Relaxed structures: P-4m2 CdZnTe2(001) [zincblende (100)] on Pn-3m Cu2O(110)

4 cells of CdZnTe2(001) on 3 of Cu2O(110), with [1-10] along [1-10]; the film is strained by +1.5% and −4.3% in the plane and +1.8% along its normal. The learned potential PET-MAD placed the film on the substrate, for up to three pairs of terminations. DFT then relaxed up to 6 Å on each side of the interface, with the rest of the substrate held and the rest of the film rigid, and the same atoms of each slab alone.

The strained slab of P-4m2 CdZnTe2(001) [zincblende (100)] alone (16 Cd, 32 Te and 16 Zn atoms), relaxed in r2SCAN+rVV10:
64
Lattice="0 5.996 0 -12.7194 0 0 0 0 38.4" pbc="T T F"
Zn -8.115 3.011 7.633
Zn -1.754 3.013 7.635
Te -12.71 1.319 7.652
Te -6.35 1.317 7.652
Te -9.878 4.705 7.652
Te -3.519 4.706 7.653
Cd -11.292 3.011 9.442
Cd -4.933 3.01 9.441
Cd -8.112 0.012 9.47
Cd -1.753 0.014 9.47
Te -9.704 1.521 11.217
Te -3.345 1.521 11.217
Te -6.528 4.494 11.217
Te -0.168 4.494 11.217
Zn -11.297 0.01 12.703
Zn -4.938 0.01 12.703
Zn -8.117 3.008 12.703
Zn -1.758 3.008 12.703
Te -6.527 1.509 14.192
Te -0.168 1.509 14.192
Te -9.707 4.507 14.192
Te -3.348 4.507 14.192
Cd -8.117 0.01 15.95
Cd -1.758 0.01 15.95
Cd -11.297 3.008 15.95
Cd -4.938 3.008 15.95
Te -9.707 1.509 17.708
Te -3.348 1.509 17.708
Te -6.527 4.507 17.708
Te -0.168 4.507 17.708
Zn -11.297 0.01 19.197
Zn -4.938 0.01 19.197
Zn -8.117 3.008 19.197
Zn -1.758 3.008 19.197
Te -6.527 1.509 20.685
Te -0.168 1.509 20.685
Te -9.707 4.507 20.685
Te -3.348 4.507 20.685
Cd -8.117 0.01 22.443
Cd -1.758 0.01 22.443
Cd -11.297 3.008 22.443
Cd -4.938 3.008 22.443
Te -9.707 1.509 24.201
Te -3.348 1.509 24.201
Te -6.527 4.507 24.201
Te -0.168 4.507 24.201
Zn -11.297 0.01 25.69
Zn -4.938 0.01 25.69
Zn -8.117 3.008 25.69
Zn -1.758 3.008 25.69
Te -6.529 1.494 27.166
Te -0.169 1.494 27.166
Te -9.708 4.52 27.165
Te -3.349 4.52 27.165
Cd -11.301 3.011 28.923
Cd -4.942 3.011 28.923
Cd -8.122 0.012 28.954
Cd -1.763 0.012 28.954
Te -9.537 1.712 30.746
Te -3.177 1.712 30.746
Te -6.695 4.319 30.749
Te -0.336 4.319 30.749
Zn -11.3 0.021 30.761
Zn -4.94 0.021 30.761
